Relaxed crystal structures

HgZn2O3 (Fdd2), relaxed in r2SCAN:
{"group": "Fdd2", "cell": {"a": 6.769, "b": 20.435, "c": 9.324}, "sites": [["Hg", "16b", 0.0091, 0.1715, 0], ["Zn", "8a", 0, 0, 0.4919], ["Zn", "8a", 0, 0, 0.9938], ["Zn", "16b", 0.0004, 0.3364, 0.9938], ["O", "16b", 0.0016, 0.2636, 0.1336], ["O", "16b", 0.0232, 0.4235, 0.6169], ["O", "16b", 0.0276, 0.0816, 0.6054]]}

AgZn2AlO4 (Pmn21), relaxed in r2SCAN:
{"group": "Pmn2_1", "cell": {"a": 6.718, "b": 5.447, "c": 5.332}, "sites": [["Zn", "4b", 0.2504, 0.3289, 0.992], ["Ag", "2a", 0.5, 0.8309, 1.0053], ["Al", "2a", 0, 0.814, -0.0062], ["O", "4b", 0.2059, 0.664, 0.8571], ["O", "2a", 0, 0.1357, 0.9412], ["O", "2a", 0.5, 0.2379, 0.821]]}

Ag3Zn2TaO6 (C2/m), relaxed in r2SCAN:
{"group": "C2/m", "cell": {"a": 5.356, "b": 9.259, "c": 6.543, "beta": 105.87}, "sites": [["Ta", "2a", 0, 0, 0], ["Zn", "4g", 0, 0.3334, 0], ["Ag", "2d", 0, 0.5, 0.5], ["Ag", "4h", 0, 0.1678, 0.5], ["O", "4i", 0.3722, 0, 0.1686], ["O", "8j", 0.8987, 0.1584, 0.1687]]}

Na2AgZn2TaO6 (C2/m), relaxed in r2SCAN:
{"group": "C2/m", "cell": {"a": 5.406, "b": 9.236, "c": 5.813, "beta": 108.68}, "sites": [["Ta", "2a", 0, 0, 0], ["Zn", "4g", 0, 0.3347, 0], ["Ag", "2d", 0, 0.5, 0.5], ["Na", "4h", 0, 0.1735, 0.5], ["O", "4i", 0.7562, 0, 0.1959], ["O", "8j", 0.2176, 0.1602, 0.2015]]}

LiAgZn4Al2O8 (Pm), relaxed in r2SCAN:
{"group": "Pm", "cell": {"a": 5.444, "b": 6.559, "c": 5.207, "beta": 89.54}, "sites": [["Zn", "2c", 0.329, 0.2427, 0.992], ["Zn", "2c", 0.6723, 0.2457, 0.4903], ["Ag", "1b", 0.8398, 0.5, 0.0073], ["Li", "1a", 0.1645, 0, 0.4863], ["Al", "1a", 0.8319, 0, 0.9906], ["Al", "1b", 0.1902, 0.5, 0.4947], ["O", "2c", 0.6668, 0.206, 0.8643], ["O", "2c", 0.3273, 0.273, 0.3706], ["O", "1a", 0.1399, 0, 0.8802], ["O", "1b", 0.8677, 0.5, 0.4477], ["O", "1b", 0.2446, 0.5, 0.8271], ["O", "1a", 0.8227, 0, 0.3321]]}

LiAgZn4Al2O8 (P21), relaxed in r2SCAN:
{"group": "P2_1", "cell": {"a": 13.102, "b": 5.188, "c": 5.436, "beta": 89.8}, "sites": [["Ag", "2a", 0.1249, 0.005, 0.8177], ["Li", "2a", 0.6231, 1.0013, 0.8409], ["Al", "2a", 0.8653, 1.0051, 0.8154], ["Al", "2a", 0.3843, 1.0047, 0.8277], ["Zn", "2a", 0.9986, 0.9972, 0.3253], ["Zn", "2a", 0.2583, 1.0057, 0.3231], ["Zn", "2a", 0.4991, 1.0066, 0.3304], ["Zn", "2a", 0.7422, 1.0013, 0.3333], ["O", "2a", 0.9698, 0.8663, 0.6601], ["O", "2a", 0.2816, 0.8768, 0.6594], ["O", "2a", 0.4963, 0.8912, 0.6775], ["O", "2a", 0.7518, 0.8858, 0.6804], ["O", "2a", 0.8697, 0.9528, 0.1376], ["O", "2a", 0.3797, 0.8929, 0.1348], ["O", "2a", 0.129, 0.84, 0.2355], ["O", "2a", 0.6212, 0.8467, 0.1796]]}

LiCuZn4Al2O8 (Pm), relaxed in r2SCAN:
{"group": "Pm", "cell": {"a": 5.422, "b": 6.446, "c": 5.117, "beta": 90.27}, "sites": [["Zn", "2c", 0.329, 0.2509, 0.992], ["Zn", "2c", 0.6774, 0.2525, 0.4857], ["Cu", "1b", 0.7766, 0.5, -0.0433], ["Li", "1a", 0.171, 0, 0.4907], ["Al", "1a", 0.8417, 0, 0.9971], ["Al", "1b", 0.1784, 0.5, 0.4886], ["O", "2c", 0.6779, 0.2159, 0.8746], ["O", "2c", 0.3282, 0.2709, 0.3779], ["O", "1a", 0.1473, 0, 0.8828], ["O", "1b", 0.8669, 0.5, 0.3853], ["O", "1b", 0.1915, 0.5, 0.8334], ["O", "1a", 0.83, 0, 0.3419]]}

LiAgZn4Al2O8 (Pc), relaxed in r2SCAN:
{"group": "Pc", "cell": {"a": 8.196, "b": 5.604, "c": 8.244, "beta": 101.11}, "sites": [["Ag", "2a", 0.875, 0.3408, 0.125], ["Li", "2a", 0.3593, 0.3291, 0.6128], ["Al", "2a", 0.0002, 0.8357, -0.0016], ["Al", "2a", 0.4884, 0.834, 0.4963], ["Zn", "2a", 0.7373, 0.8408, 0.2463], ["Zn", "2a", 0.2494, 0.8378, 0.7472], ["Zn", "2a", 0.6097, 0.3344, 0.3724], ["Zn", "2a", 0.1257, 0.3257, 0.8712], ["O", "2a", 0.8114, 0.7254, 0.0444], ["O", "2a", 0.3191, 0.6813, 0.5563], ["O", "2a", 0.5555, 0.6741, 0.3325], ["O", "2a", 0.0842, 0.6669, 0.8516], ["O", "2a", 0.9456, 0.1192, 0.9108], ["O", "2a", 0.4345, 0.1334, 0.4395], ["O", "2a", 0.6414, 0.1546, 0.1776], ["O", "2a", 0.1668, 0.159, 0.6719]]}

LiAgZn4Al2O8 (P21/c), relaxed in r2SCAN:
{"group": "P2_1/c", "cell": {"a": 13.162, "b": 5.234, "c": 10.895, "beta": 90.36}, "sites": [["Ag", "4e", 0.3782, 0.2898, 0.3984], ["Li", "4e", 0.8767, 0.198, 0.4229], ["Al", "4e", 0.1165, 0.3164, 0.4128], ["Al", "4e", 0.6343, 0.2954, 0.4048], ["Zn", "4e", -0.0029, 0.3206, 0.1657], ["Zn", "4e", 0.2453, 0.3042, 0.1624], ["Zn", "4e", 0.5019, 0.2906, 0.1584], ["Zn", "4e", 0.7562, 0.3096, 0.1637], ["O", "4e", 0.2186, 0.1831, 0.33], ["O", "4e", 0.5311, 0.157, 0.3254], ["O", "4e", 0.0059, 0.2059, 0.3365], ["O", "4e", 0.7462, 0.1857, 0.3346], ["O", "4e", 0.1201, 0.2943, 0.0648], ["O", "4e", 0.6297, 0.2701, 0.0642], ["O", "4e", 0.3714, 0.1309, 0.1162], ["O", "4e", 0.8776, 0.1554, 0.0892]]}

LiAgZn4Al2O8 (Pc), relaxed in r2SCAN:
{"group": "Pc", "cell": {"a": 8.372, "b": 5.443, "c": 8.359, "beta": 103.13}, "sites": [["Ag", "2a", 0.75, 0.813, 0.25], ["Li", "2a", 0.2457, 0.8423, 0.7428], ["Al", "2a", 0.0108, 0.8227, 0.9983], ["Al", "2a", 0.4932, 0.8207, 0.5009], ["Zn", "2a", 0.8823, 0.3267, 0.1287], ["Zn", "2a", 0.6206, 0.3229, 0.3735], ["Zn", "2a", 0.371, 0.3318, 0.6173], ["Zn", "2a", 0.1309, 0.3323, 0.8756], ["O", "2a", 0.8381, 0.6579, 0.028], ["O", "2a", 0.5276, 0.656, 0.3309], ["O", "2a", 0.3253, 0.6814, 0.5613], ["O", "2a", 0.0666, 0.6803, 0.8276], ["O", "2a", 0.9721, 0.139, 0.9665], ["O", "2a", 0.4489, 0.134, 0.4498], ["O", "2a", 0.6683, 0.2225, 0.1626], ["O", "2a", 0.1742, 0.1912, 0.6743]]}
